Relaxed structures from a DFT study of an adlayer of SiF on Pt(111)

They can include metastable forms and reference structures, such as a clean host or a free molecule. Learned potentials proposed many of the starting structures, and made any amorphous part.

A slab (F14Pt76Si14), relaxed in rev-vdW-DF2 with the first 38 atoms held:
104
Lattice="12.1874 0 0 -6.0937 10.5546 0 0 0 25" pbc="T T F"
Pt 0 0 6
Pt 4.811 0.555 6
Pt 9.622 1.111 6
Pt 2.245 1.667 6
Pt 7.056 2.222 6
Pt -0.321 2.777 6
Pt 4.49 3.333 6
Pt 9.301 3.889 6
Pt 1.924 4.444 6
Pt 6.735 5 6
Pt -0.641 5.555 6
Pt 4.169 6.111 6
Pt -3.207 6.666 6
Pt 1.604 7.222 6
Pt 6.414 7.777 6
Pt -0.962 8.333 6
Pt 3.849 8.888 6
Pt -3.528 9.444 6
Pt 1.283 9.999 6
Pt 3.207 0.37 8.283
Pt 8.018 0.926 8.283
Pt 0.641 1.481 8.283
Pt 5.452 2.037 8.283
Pt 10.263 2.592 8.283
Pt 2.886 3.148 8.283
Pt 7.697 3.703 8.283
Pt 0.321 4.259 8.283
Pt 5.132 4.814 8.283
Pt -2.245 5.37 8.283
Pt 2.566 5.925 8.283
Pt 7.377 6.481 8.283
Pt 0 7.036 8.283
Pt 4.811 7.592 8.283
Pt -2.566 8.147 8.283
Pt 2.245 8.703 8.283
Pt -5.132 9.258 8.283
Pt -0.321 9.814 8.283
Pt 4.49 10.369 8.283
Pt 3.84 1.865 10.488
Pt 1.267 2.946 10.516
Pt 3.498 4.603 10.489
Pt 8.289 5.207 10.538
Pt 1.585 0.175 10.59
Pt 6.442 0.713 10.573
Pt 11.212 1.276 10.568
Pt 8.697 2.395 10.552
Pt 6.078 3.502 10.563
Pt -1.253 4.101 10.576
Pt 0.941 5.785 10.564
Pt 5.703 6.353 10.611
Pt 5.473 9.104 10.58
Pt -1.87 9.643 10.603
Pt -1.582 6.897 10.704
Pt 3.187 7.42 10.701
Pt -4.18 7.987 10.717
Pt 2.9 10.164 10.671
Pt 0.669 8.527 10.768
Si -3.234 6.492 12.472
Pt 0.567 1.529 12.773
Pt 9.321 4.047 12.792
Pt 0.501 4.215 12.785
Pt 4.713 0.886 12.885
Pt 7.195 2.164 12.862
Pt 3.003 3.03 12.861
Pt 6.613 4.945 12.852
Pt 3.933 5.65 12.902
Pt -3.389 9.631 12.851
Pt 9.839 0.996 12.958
Pt 4.657 8.241 12.973
Pt 1.409 6.761 13.159
Pt 2.118 9.318 13.281
Pt -0.75 8.846 13.37
Pt -1.183 6.108 13.506
Pt 7.197 7.588 13.572
Si 5.202 3.231 13.707
Si 6.615 0.233 14.071
Si 2.543 1.036 14.097
Si 2.219 4.798 14.235
Si 5.432 6.4 14.443
Si 4.136 9.886 14.544
Si 8.856 2.539 14.555
Pt -1.022 2.911 14.609
Pt -5.663 10.113 14.591
Pt -2.736 7.691 15.124
Si 1.458 7.921 15.151
F 5.182 3.277 15.315
Si -1.185 4.963 15.627
F 6.675 0.438 15.666
F 2.858 1.311 15.666
F 2.37 4.607 15.806
Si -0.718 8.507 15.842
Si -0.096 1.348 15.943
Si -4.693 8.541 15.92
F 8.233 2.543 16.024
F 5.179 6.237 16.005
F 3.628 10.057 16.077
F 2.564 7.535 16.248
F 0.034 5.532 16.553
F 7.81 5.28 16.669
Si -2.964 6.027 16.716
F -0.842 9.455 17.127
F 6.869 8.103 17.324
F 0.172 1.365 17.511
F -2.682 6.376 18.247

A slab (F14Pt76Si14), relaxed in rev-vdW-DF2 with the first 38 atoms held:
104
Lattice="12.1874 0 0 -6.0937 10.5546 0 0 0 25" pbc="T T F"
Pt 0 0 6
Pt 4.811 0.555 6
Pt 9.622 1.111 6
Pt 2.245 1.667 6
Pt 7.056 2.222 6
Pt -0.321 2.777 6
Pt 4.49 3.333 6
Pt 9.301 3.889 6
Pt 1.924 4.444 6
Pt 6.735 5 6
Pt -0.641 5.555 6
Pt 4.169 6.111 6
Pt -3.207 6.666 6
Pt 1.604 7.222 6
Pt 6.414 7.777 6
Pt -0.962 8.333 6
Pt 3.849 8.888 6
Pt -3.528 9.444 6
Pt 1.283 9.999 6
Pt 3.207 0.37 8.283
Pt 8.018 0.926 8.283
Pt 0.641 1.481 8.283
Pt 5.452 2.037 8.283
Pt 10.263 2.592 8.283
Pt 2.886 3.148 8.283
Pt 7.697 3.703 8.283
Pt 0.321 4.259 8.283
Pt 5.132 4.814 8.283
Pt -2.245 5.37 8.283
Pt 2.566 5.925 8.283
Pt 7.377 6.481 8.283
Pt 0 7.036 8.283
Pt 4.811 7.592 8.283
Pt -2.566 8.147 8.283
Pt 2.245 8.703 8.283
Pt -5.132 9.258 8.283
Pt -0.321 9.814 8.283
Pt 4.49 10.369 8.283
Pt 8.686 2.353 10.55
Pt 1.267 2.925 10.545
Pt 6.066 3.415 10.498
Pt 3.585 4.629 10.497
Pt 8.369 5.238 10.47
Pt 5.735 6.37 10.517
Pt 1.558 0.161 10.583
Pt 3.831 1.803 10.553
Pt -1.237 4.08 10.597
Pt 0.961 5.768 10.582
Pt -1.606 6.843 10.641
Pt -4.116 7.973 10.606
Pt -1.936 9.636 10.575
Pt 2.963 10.191 10.556
Pt 6.418 0.672 10.656
Pt 3.198 7.449 10.685
Pt 0.645 8.516 10.653
Pt 5.456 9.121 10.719
Pt 11.237 1.308 10.758
Pt 9.169 3.992 12.639
Pt 6.666 4.945 12.569
Pt 2.14 4.382 12.667
Pt 2.974 0.488 12.794
Pt 6.624 7.638 12.793
Pt 7.101 2.305 12.865
Pt -1.349 8.377 12.874
Pt 1.869 10.214 12.934
Pt 4.475 2.988 13.024
Pt 4.276 5.971 12.976
Pt -0.197 3.041 13.148
Pt 1.355 7.137 13.055
Pt 0.293 0.212 13.208
Pt -1.189 5.74 13.268
Pt 4.271 8.91 13.344
Pt 5.465 0.371 13.536
Si 2.103 2.344 13.722
Pt 9.511 1.982 14.306
Si 0.748 5.17 14.312
Si 0.445 8.936 14.265
Pt -3.735 8.903 14.428
Si 3.154 7.25 14.481
Pt 8.03 5.878 14.637
Si 4.7 4.476 14.764
Si -2.155 7.244 14.832
Si -0.514 1.551 14.941
Si -2.37 4.325 14.918
Si 6.047 9.032 14.905
Si 3.181 10.321 14.851
Si 3.791 0.014 15.065
Si 7.326 2.248 15.198
F 2.208 2.298 15.343
Si 6.754 4.397 15.923
F 3.602 4.477 15.949
F 0.916 5.1 15.889
F 0.453 8.809 15.861
F 3.163 7.148 16.068
Si 7.34 7.522 16.103
F 5.505 9.908 16.217
F 6.863 1.171 16.304
F -1.486 7.195 16.283
F 2.835 9.841 16.328
F -0.045 1.855 16.425
F -1.715 4.303 16.381
F 3.951 0.625 16.523
F 6.689 4.622 17.515
F 7.769 7.629 17.637

A slab (F14Pt76Si14), relaxed in rev-vdW-DF2 with the first 38 atoms held:
104
Lattice="12.1874 0 0 -6.0937 10.5546 0 0 0 25" pbc="T T F"
Pt 0 0 6
Pt 4.811 0.555 6
Pt 9.622 1.111 6
Pt 2.245 1.667 6
Pt 7.056 2.222 6
Pt -0.321 2.777 6
Pt 4.49 3.333 6
Pt 9.301 3.889 6
Pt 1.924 4.444 6
Pt 6.735 5 6
Pt -0.641 5.555 6
Pt 4.169 6.111 6
Pt -3.207 6.666 6
Pt 1.604 7.222 6
Pt 6.414 7.777 6
Pt -0.962 8.333 6
Pt 3.849 8.888 6
Pt -3.528 9.444 6
Pt 1.283 9.999 6
Pt 3.207 0.37 8.283
Pt 8.018 0.926 8.283
Pt 0.641 1.481 8.283
Pt 5.452 2.037 8.283
Pt 10.263 2.592 8.283
Pt 2.886 3.148 8.283
Pt 7.697 3.703 8.283
Pt 0.321 4.259 8.283
Pt 5.132 4.814 8.283
Pt -2.245 5.37 8.283
Pt 2.566 5.925 8.283
Pt 7.377 6.481 8.283
Pt 0 7.036 8.283
Pt 4.811 7.592 8.283
Pt -2.566 8.147 8.283
Pt 2.245 8.703 8.283
Pt -5.132 9.258 8.283
Pt -0.321 9.814 8.283
Pt 4.49 10.369 8.283
Pt 11.176 1.356 10.535
Pt 8.612 2.464 10.513
Pt 0.951 5.722 10.539
Pt 5.432 9.051 10.523
Pt 1.584 0.193 10.578
Pt 6.451 0.76 10.604
Pt 3.852 1.849 10.579
Pt 1.28 2.955 10.584
Pt 6.076 3.544 10.569
Pt -1.316 4.078 10.576
Pt 3.525 4.678 10.573
Pt -1.616 6.87 10.561
Pt -4.106 7.949 10.58
Pt 0.684 8.545 10.591
Pt -1.872 9.677 10.557
Pt 2.897 10.196 10.579
Pt 8.318 5.197 10.658
Pt 5.763 6.283 10.696
Pt 3.256 7.418 10.683
Pt 4.484 3.317 12.804
Pt -0.797 5.577 12.827
Pt 1.479 7.049 12.845
Pt 6.595 8.036 12.795
Pt -3.366 9.538 12.811
Pt 5.812 10.548 12.761
Pt 9.475 1.435 12.882
Pt 7.518 3.369 12.902
Pt 1.936 4.441 12.919
Pt -0.891 8.422 12.898
Pt 2.23 1.655 12.952
Pt -0.413 2.913 13.048
Pt 5.339 0.709 13.063
Pt 1.723 9.824 13.089
Pt 8.713 5.959 13.229
Pt 5.929 5.483 13.483
Pt 4.046 7.64 13.528
Si 9.711 3.789 13.76
Si 3.949 10.004 14.04
Si 7.337 1.391 14.074
Si 3.7 5.251 14.139
Si 0.44 1.208 14.517
Si -1.728 6.962 14.509
Si 4.02 1.887 14.626
Si 2.02 8.18 14.702
Si -1.611 9.768 14.689
Si 0.927 3.801 14.894
Si 5.8 7.516 15.072
Pt -4.012 7.996 15.142
Si 7.483 5.687 15.206
F 9.792 3.751 15.382
Pt 2.448 0.184 15.515
F 4.056 10.241 15.645
F 7.396 1.443 15.67
F 3.486 5.181 15.741
F 0.354 4.864 15.946
F 4.661 2.55 15.954
F -1.197 6.773 16.003
F -0.658 9.578 15.98
F 1.8 8.085 16.264
Si 1.599 2.125 16.465
F 7.574 4.781 16.504
F 5.173 7.569 16.551
Si -3.788 9.048 17.192
F 1.038 2.325 17.946
F -2.545 8.803 18.151
F -5.044 9.175 18.164

A slab (F14Pt76Si14), relaxed in rev-vdW-DF2 with the first 38 atoms held:
104
Lattice="12.1874 0 0 -6.0937 10.5546 0 0 0 25" pbc="T T F"
Pt 0 0 6
Pt 4.811 0.555 6
Pt 9.622 1.111 6
Pt 2.245 1.667 6
Pt 7.056 2.222 6
Pt -0.321 2.777 6
Pt 4.49 3.333 6
Pt 9.301 3.889 6
Pt 1.924 4.444 6
Pt 6.735 5 6
Pt -0.641 5.555 6
Pt 4.169 6.111 6
Pt -3.207 6.666 6
Pt 1.604 7.222 6
Pt 6.414 7.777 6
Pt -0.962 8.333 6
Pt 3.849 8.888 6
Pt -3.528 9.444 6
Pt 1.283 9.999 6
Pt 3.207 0.37 8.283
Pt 8.018 0.926 8.283
Pt 0.641 1.481 8.283
Pt 5.452 2.037 8.283
Pt 10.263 2.592 8.283
Pt 2.886 3.148 8.283
Pt 7.697 3.703 8.283
Pt 0.321 4.259 8.283
Pt 5.132 4.814 8.283
Pt -2.245 5.37 8.283
Pt 2.566 5.925 8.283
Pt 7.377 6.481 8.283
Pt 0 7.036 8.283
Pt 4.811 7.592 8.283
Pt -2.566 8.147 8.283
Pt 2.245 8.703 8.283
Pt -5.132 9.258 8.283
Pt -0.321 9.814 8.283
Pt 4.49 10.369 8.283
Pt 3.54 4.625 10.53
Pt 1.003 5.74 10.527
Pt 5.446 9.033 10.536
Pt 2.79 10.162 10.498
Pt 1.659 0.15 10.557
Pt 3.856 1.864 10.625
Pt 8.666 2.408 10.567
Pt 1.26 2.946 10.592
Pt 6.081 3.539 10.566
Pt -1.27 4.054 10.572
Pt 8.327 5.221 10.648
Pt 5.799 6.257 10.624
Pt -1.634 6.894 10.573
Pt 3.255 7.42 10.634
Pt -4.162 7.912 10.614
Pt 0.625 8.546 10.623
Pt -1.832 9.646 10.555
Pt 6.426 0.76 10.667
Pt 11.214 1.229 10.662
Pt -0.601 5.746 12.719
Pt 1.626 7.214 12.724
Pt -3.251 9.362 12.724
Pt 9.341 3.951 12.834
Pt 3.865 10.475 12.822
Pt 7.045 2.513 12.871
Pt 2.096 4.431 12.861
Pt 4.908 4.564 12.871
Pt 5.141 7.666 12.859
Pt -5.767 10.088 12.931
Pt 4.805 0.805 13.014
Pt 2.029 1.63 12.951
Pt -0.644 2.238 13.207
Pt 7.249 5.788 13.454
Si 9.097 1.761 13.833
Si 3.787 2.832 13.855
Si 7.171 8.159 14.095
Pt 1.633 9.642 14.052
Pt -2.799 7.194 14.305
Si -0.971 4.169 14.392
Si 3.847 8.779 14.49
Si 6.541 1.05 14.559
Pt 3.429 6.423 14.574
Pt -0.321 7.995 14.554
Si -1.934 9.671 14.601
Si 8.934 4.981 14.949
Si 0.844 1.727 14.977
Si 5.488 5.481 14.951
Pt 0.956 5.392 15.194
F 9.208 1.805 15.453
F 3.856 2.851 15.469
F 6.815 8.298 15.668
F 0.607 0.457 15.934
Si -1.209 6.21 15.877
F 4.296 9.333 15.934
F -2.458 10.242 16.003
F 6.291 1.525 16.06
Si 1.117 8.799 16.202
F 8.368 4.321 16.287
F 5.804 4.902 16.397
Si 1.094 3.51 16.574
Si 2.331 6.79 16.578
F -1.49 6.323 17.446
F 0.67 9.703 17.436
F -0.221 3.35 17.489
F 2.309 3.457 17.603
F 2.841 6.472 18.055

A slab (F15Pt76Si15), relaxed in rev-vdW-DF2 with the first 38 atoms held:
106
Lattice="12.1874 0 0 -6.0937 10.5546 0 0 0 25" pbc="T T F"
Pt 0 0 6
Pt 4.811 0.555 6
Pt 9.622 1.111 6
Pt 2.245 1.667 6
Pt 7.056 2.222 6
Pt -0.321 2.777 6
Pt 4.49 3.333 6
Pt 9.301 3.889 6
Pt 1.924 4.444 6
Pt 6.735 5 6
Pt -0.641 5.555 6
Pt 4.169 6.111 6
Pt -3.207 6.666 6
Pt 1.604 7.222 6
Pt 6.414 7.777 6
Pt -0.962 8.333 6
Pt 3.849 8.888 6
Pt -3.528 9.444 6
Pt 1.283 9.999 6
Pt 3.207 0.37 8.283
Pt 8.018 0.926 8.283
Pt 0.641 1.481 8.283
Pt 5.452 2.037 8.283
Pt 10.263 2.592 8.283
Pt 2.886 3.148 8.283
Pt 7.697 3.703 8.283
Pt 0.321 4.259 8.283
Pt 5.132 4.814 8.283
Pt -2.245 5.37 8.283
Pt 2.566 5.925 8.283
Pt 7.377 6.481 8.283
Pt 0 7.036 8.283
Pt 4.811 7.592 8.283
Pt -2.566 8.147 8.283
Pt 2.245 8.703 8.283
Pt -5.132 9.258 8.283
Pt -0.321 9.814 8.283
Pt 4.49 10.369 8.283
Pt -1.276 4.002 10.525
Pt 8.322 5.158 10.517
Pt 3.237 7.449 10.525
Pt 5.517 9.055 10.545
Pt 1.615 0.149 10.634
Pt 6.37 0.747 10.567
Pt 11.244 1.25 10.616
Pt 3.795 1.896 10.55
Pt 8.615 2.344 10.581
Pt 1.295 2.962 10.588
Pt 6.064 3.535 10.612
Pt 1.008 5.764 10.631
Pt 5.802 6.288 10.64
Pt -1.622 6.866 10.616
Pt -4.137 7.944 10.598
Pt 0.604 8.473 10.629
Pt -1.949 9.604 10.617
Pt 2.928 10.221 10.55
Pt 3.534 4.632 10.659
Pt 9.22 3.767 12.748
Pt -0.758 5.376 12.737
Pt 4.018 9.049 12.702
Pt 1.36 9.97 12.722
Pt 4.616 0.632 12.755
Pt -0.225 2.609 12.839
Pt 2.831 6.238 12.865
Pt 6.957 8.991 12.865
Pt 5.325 4.868 12.979
Pt 8.218 6.403 12.958
Pt 6.875 2.268 13.064
Pt 2.468 3.465 13.213
Pt 1.933 0.875 13.252
Pt 0.207 7.736 13.575
Si 4.625 2.763 13.899
Si 7.363 4.451 14.024
Si 1.108 5.209 14.123
Si -1.963 6.869 14.158
Pt -2.794 9.179 14.285
Pt 9.211 0.55 14.416
Si -0.47 9.894 14.436
Si 10.264 2.648 14.461
Si 4.432 6.341 14.619
Si 7.568 7.614 14.832
Pt -0.22 0.732 14.938
Pt 2.667 8.284 14.895
Si 7.064 1.054 15.138
Pt 5.417 8.502 15.05
Si 1.515 2.354 15.169
F 4.759 2.699 15.504
F 7.418 4.317 15.616
F -1.913 6.228 15.634
Si 1.036 6.918 15.713
F -1.934 3.488 15.823
F 0.777 3.609 15.947
F 4.147 5.551 16
F 7.775 6.831 16.228
F 2.476 1.935 16.384
Si 10.165 0.503 16.554
F 7.006 1.651 16.621
Si -2.96 9.476 16.581
Si -5.357 9.856 16.569
Si 3.801 8.759 16.839
F 4.072 0.087 17.144
F 0.277 7.018 17.11
F -2.617 8.271 17.566
F 9.96 1.55 17.736
F 6.36 9.993 18.118
F 3.749 7.969 18.221

A slab (F15Pt76Si15), relaxed in rev-vdW-DF2 with the first 38 atoms held:
106
Lattice="12.1874 0 0 -6.0937 10.5546 0 0 0 25" pbc="T T F"
Pt 0 0 6
Pt 4.811 0.555 6
Pt 9.622 1.111 6
Pt 2.245 1.667 6
Pt 7.056 2.222 6
Pt -0.321 2.777 6
Pt 4.49 3.333 6
Pt 9.301 3.889 6
Pt 1.924 4.444 6
Pt 6.735 5 6
Pt -0.641 5.555 6
Pt 4.169 6.111 6
Pt -3.207 6.666 6
Pt 1.604 7.222 6
Pt 6.414 7.777 6
Pt -0.962 8.333 6
Pt 3.849 8.888 6
Pt -3.528 9.444 6
Pt 1.283 9.999 6
Pt 3.207 0.37 8.283
Pt 8.018 0.926 8.283
Pt 0.641 1.481 8.283
Pt 5.452 2.037 8.283
Pt 10.263 2.592 8.283
Pt 2.886 3.148 8.283
Pt 7.697 3.703 8.283
Pt 0.321 4.259 8.283
Pt 5.132 4.814 8.283
Pt -2.245 5.37 8.283
Pt 2.566 5.925 8.283
Pt 7.377 6.481 8.283
Pt 0 7.036 8.283
Pt 4.811 7.592 8.283
Pt -2.566 8.147 8.283
Pt 2.245 8.703 8.283
Pt -5.132 9.258 8.283
Pt -0.321 9.814 8.283
Pt 4.49 10.369 8.283
Pt 6.418 0.734 10.51
Pt 3.832 1.869 10.499
Pt 1.045 5.772 10.512
Pt -1.979 9.551 10.521
Pt 2.884 10.208 10.529
Pt 1.602 0.144 10.589
Pt 11.218 1.25 10.565
Pt 8.703 2.479 10.565
Pt 1.316 3.02 10.585
Pt 6.177 3.595 10.636
Pt -1.242 4.1 10.615
Pt 5.78 6.261 10.627
Pt -1.613 6.832 10.564
Pt 3.278 7.396 10.563
Pt 0.675 8.522 10.57
Pt 5.465 9.047 10.626
Pt 8.358 5.256 10.734
Pt -4.215 7.968 10.687
Pt 3.569 4.645 10.794
Si 6.914 2.063 12.399
Pt 4.746 0.41 12.685
Pt 2.301 1.669 12.767
Pt -0.335 2.547 12.798
Pt -0.829 8.101 12.84
Pt 4.715 2.997 12.936
Pt 0.223 5.103 12.938
Pt 1.826 7.393 12.865
Pt 3.795 9.336 12.909
Pt 6.021 7.574 13.005
Pt -5.945 10.429 12.986
Pt 9.152 1.669 13.055
Pt 9.665 4.339 13.09
Pt -3.355 7.063 13.095
Pt 1.175 10.164 13.109
Pt 3.579 5.337 13.493
Pt 6.912 4.675 13.591
Si -1.435 6.178 14.078
Pt -3.339 9.749 14.144
Si 3.995 7.489 14.201
Si -0.829 9.654 14.53
Si 1.538 5.912 14.666
Si 2.875 10.463 14.743
Pt 1.677 3.507 14.764
Si 5.563 3.394 15.033
Si 6.722 6.56 14.974
Si 2.662 1.318 15.121
Pt 10.897 1.347 15.081
Si 8.62 4.033 15.131
Si -5.447 10.371 15.256
Si -3.645 7.871 15.383
F -1.209 6.157 15.673
Si 3.607 4.386 15.754
F 3.912 7.761 15.781
F 6.334 2.262 15.894
F 1.348 6.677 16.052
F -0.521 9.653 16.087
F 2.331 9.904 16.134
Si 0.569 2.131 16.245
F 3.786 1.406 16.284
F 8.566 5.222 16.281
F 5.905 6.174 16.317
F 6.383 9.337 16.451
Si 9.588 2.454 16.636
F -2.889 7.838 16.788
F 3.499 5.12 17.166
F 8.569 1.686 17.587
F -1.767 3.417 17.62
F 0.78 2.157 17.827

A slab (F15Pt76Si15), relaxed in rev-vdW-DF2 with the first 38 atoms held:
106
Lattice="12.1874 0 0 -6.0937 10.5546 0 0 0 25" pbc="T T F"
Pt 0 0 6
Pt 4.811 0.555 6
Pt 9.622 1.111 6
Pt 2.245 1.667 6
Pt 7.056 2.222 6
Pt -0.321 2.777 6
Pt 4.49 3.333 6
Pt 9.301 3.889 6
Pt 1.924 4.444 6
Pt 6.735 5 6
Pt -0.641 5.555 6
Pt 4.169 6.111 6
Pt -3.207 6.666 6
Pt 1.604 7.222 6
Pt 6.414 7.777 6
Pt -0.962 8.333 6
Pt 3.849 8.888 6
Pt -3.528 9.444 6
Pt 1.283 9.999 6
Pt 3.207 0.37 8.283
Pt 8.018 0.926 8.283
Pt 0.641 1.481 8.283
Pt 5.452 2.037 8.283
Pt 10.263 2.592 8.283
Pt 2.886 3.148 8.283
Pt 7.697 3.703 8.283
Pt 0.321 4.259 8.283
Pt 5.132 4.814 8.283
Pt -2.245 5.37 8.283
Pt 2.566 5.925 8.283
Pt 7.377 6.481 8.283
Pt 0 7.036 8.283
Pt 4.811 7.592 8.283
Pt -2.566 8.147 8.283
Pt 2.245 8.703 8.283
Pt -5.132 9.258 8.283
Pt -0.321 9.814 8.283
Pt 4.49 10.369 8.283
Pt 1.358 2.99 10.511
Pt 8.343 5.118 10.533
Pt 1.023 5.786 10.538
Pt -1.614 6.823 10.487
Pt 1.632 0.241 10.627
Pt 6.415 0.69 10.63
Pt 3.875 1.862 10.561
Pt 8.652 2.329 10.626
Pt 6.119 3.493 10.571
Pt -1.29 3.967 10.572
Pt 3.585 4.69 10.569
Pt 5.784 6.328 10.626
Pt -4.224 8.05 10.572
Pt 0.672 8.497 10.577
Pt 5.459 9.068 10.59
Pt -1.94 9.689 10.632
Pt 2.873 10.156 10.594
Pt 11.215 1.253 10.661
Pt 3.251 7.43 10.77
Pt -3.248 6.718 12.61
Pt -0.608 5.486 12.69
Pt -1.024 8.215 12.688
Pt 0.165 2.656 12.828
Pt 6.871 4.923 12.84
Pt 4.483 3.38 12.887
Pt 2.025 4.699 12.864
Pt -5.191 9.586 12.921
Pt 3.404 0.67 12.978
Pt 6.997 2.008 12.972
Pt 4.161 9.661 12.969
Pt 1.449 9.307 13.075
Pt 9.708 2.504 13.203
Pt 3.323 6.996 13.484
Si 11.713 0.695 13.841
Si 2.346 2.579 13.832
Si 8.628 0.574 14.023
Si 4.965 5.418 14.141
Pt 6.727 7.198 14.31
Si 5.208 1.658 14.478
Si 7.855 3.567 14.52
Si -0.758 3.873 14.582
Pt -2.645 5.122 14.676
Si -3.699 9.968 14.665
Si 4.778 8.3 14.784
Pt -1.02 9.928 14.807
Si 1.884 5.866 14.934
Pt -2.858 7.861 15.044
Pt -0.266 6.668 15.071
Si 0.885 8.666 15.23
F 11.601 0.777 15.442
F 2.298 2.607 15.431
F 8.657 0.661 15.627
F 4.916 5.005 15.699
F 4.939 2.314 15.912
F 1.848 0.091 16.005
F 7.338 3.226 15.998
F -0.165 3.492 16.02
F 2.401 5.272 16.318
F 4.481 8.764 16.276
Si 7.604 7.091 16.472
F 1.825 8.809 16.517
Si -1.675 9.027 16.879
Si -2.882 5.474 17.006
Si -0.924 6.842 17.346
F 6.98 7.988 17.639
F 9.09 4.265 18.036
F -2.444 9.878 17.993
F 0.055 6.47 18.561

A slab (F15Pt76Si15), relaxed in rev-vdW-DF2 with the first 38 atoms held:
106
Lattice="12.1874 0 0 -6.0937 10.5546 0 0 0 25" pbc="T T F"
Pt 0 0 6
Pt 4.811 0.555 6
Pt 9.622 1.111 6
Pt 2.245 1.667 6
Pt 7.056 2.222 6
Pt -0.321 2.777 6
Pt 4.49 3.333 6
Pt 9.301 3.889 6
Pt 1.924 4.444 6
Pt 6.735 5 6
Pt -0.641 5.555 6
Pt 4.169 6.111 6
Pt -3.207 6.666 6
Pt 1.604 7.222 6
Pt 6.414 7.777 6
Pt -0.962 8.333 6
Pt 3.849 8.888 6
Pt -3.528 9.444 6
Pt 1.283 9.999 6
Pt 3.207 0.37 8.283
Pt 8.018 0.926 8.283
Pt 0.641 1.481 8.283
Pt 5.452 2.037 8.283
Pt 10.263 2.592 8.283
Pt 2.886 3.148 8.283
Pt 7.697 3.703 8.283
Pt 0.321 4.259 8.283
Pt 5.132 4.814 8.283
Pt -2.245 5.37 8.283
Pt 2.566 5.925 8.283
Pt 7.377 6.481 8.283
Pt 0 7.036 8.283
Pt 4.811 7.592 8.283
Pt -2.566 8.147 8.283
Pt 2.245 8.703 8.283
Pt -5.132 9.258 8.283
Pt -0.321 9.814 8.283
Pt 4.49 10.369 8.283
Pt 6.38 0.671 10.463
Pt 3.792 1.868 10.511
Pt 8.664 2.432 10.516
Pt 3.616 4.656 10.495
Pt 0.881 5.821 10.541
Pt 3.311 7.431 10.512
Pt 0.666 8.528 10.546
Pt 5.415 9.125 10.53
Pt 1.569 0.174 10.629
Pt 11.186 1.346 10.62
Pt 1.226 2.966 10.552
Pt 6.149 3.529 10.593
Pt -1.315 4.153 10.649
Pt 5.817 6.262 10.626
Pt -4.127 7.92 10.611
Pt -1.956 9.532 10.601
Pt 8.378 5.213 10.675
Pt 2.878 10.193 10.719
Pt -1.602 6.851 11.108
Pt 2.099 4.558 12.582
Pt 4.529 0.554 12.74
Pt 6.98 1.89 12.703
Pt 1.992 7.356 12.705
Pt 6.342 7.818 12.713
Pt 4.687 3.321 12.869
Pt 5.546 10.447 12.926
Pt 1.87 1.669 13.03
Pt 9.683 1.927 13.017
Pt -3.669 9.42 13.026
Pt -0.223 3.266 13.095
Pt -0.219 8.799 13.055
Pt -2.576 4.687 13.178
Pt 6.895 5.123 13.296
Pt 2.301 10.038 13.411
Pt 4.258 6.011 13.473
Pt -2.147 7.332 13.93
Si 6.327 0.243 14.2
Si 8.018 3.203 14.208
Pt 0.355 5.872 14.315
Si 3.662 1.8 14.447
Si 1.039 0.112 14.578
Si 10.188 0.429 14.667
Si 1.625 3.598 14.75
Pt 4.227 8.541 14.714
Si 8.451 5.977 14.85
Si 3.932 4.189 14.923
Si 6.022 6.784 14.873
Si -1.14 4.266 14.969
Si 2.501 6.722 15.04
Si -3.856 8.469 15.188
Si -0.095 7.912 15.345
Si 2.044 9.066 15.658
F 6.183 0.549 15.772
F 7.921 2.953 15.783
F 1.055 0.895 16.008
F 3.722 1.291 15.96
Si 6.079 8.958 16.076
F 10.35 0.994 16.154
F 1.103 3.359 16.264
F 4.76 3.995 16.276
F -1.575 3.724 16.387
F 8.576 5.503 16.377
F 5.898 6.211 16.397
F 2.777 6.06 16.508
F -3.15 9.035 16.526
F -0.693 8.004 16.832
F 2.196 9.802 17.073
F 6.019 9.107 17.656
